Relaxed structures: Fm-3m CoSi2(111) on P63/mmc NiSb(0001)

1 cell of CoSi2(111) on 1 of NiSb(0001), with [1-10] along [11-20]; the film is strained by +4.3% and +4.3% in the plane and −2.4% along its normal. The learned potential PET-MAD placed the film on the substrate, for up to three pairs of terminations. DFT then relaxed up to 6 Å on each side of the interface, with the rest of the substrate held and the rest of the film rigid, and the same atoms of each slab alone.

The interface (4 Co, 5 Ni, 5 Sb and 8 Si atoms), relaxed in r2SCAN+rVV10:
22
Lattice="3.9148 0 0 -1.9574 3.3903 0 0 0 35.84" pbc="T T F"
Sb 1.958 1.128 6.711
Ni -1.956 3.389 7.929
Sb 0.002 2.261 9.123
Ni 1.956 3.389 10.469
Sb 1.957 1.13 11.715
Ni 0 0 12.99
Sb -0.001 2.262 14.228
Ni -1.954 3.389 15.544
Sb 1.964 1.129 16.771
Ni 0.006 0 18.146
Si 0.003 2.261 19.076
Co 1.961 1.131 19.535
Si 0.001 0.002 20.438
Si 1.962 1.131 21.918
Co -1.95 3.39 22.621
Si 0.003 2.262 23.324
Si 3.848 0.041 24.926
Co -0.072 2.3 25.612
Si 1.89 1.172 26.317
Si -0.057 2.301 27.922
Co 1.902 1.169 28.594
Si 3.857 0.043 29.168

The strained slab of Fm-3m CoSi2(111) alone (4 Co and 8 Si atoms), relaxed in r2SCAN+rVV10:
12
Lattice="3.9148 0 0 -1.9574 3.3903 0 0 0 24" pbc="T T F"
Si 0.031 2.248 7.01
Co 1.99 1.116 7.565
Si -1.926 3.377 8.211
Si 2.015 1.104 9.827
Co -1.897 3.363 10.515
Si 0.057 2.235 11.169
Si 0.007 0.001 12.801
Co 0.002 2.259 13.488
Si 1.964 1.132 14.192
Si 0.018 2.261 15.797
Co 1.976 1.128 16.469
Si 0.017 0.003 17.043
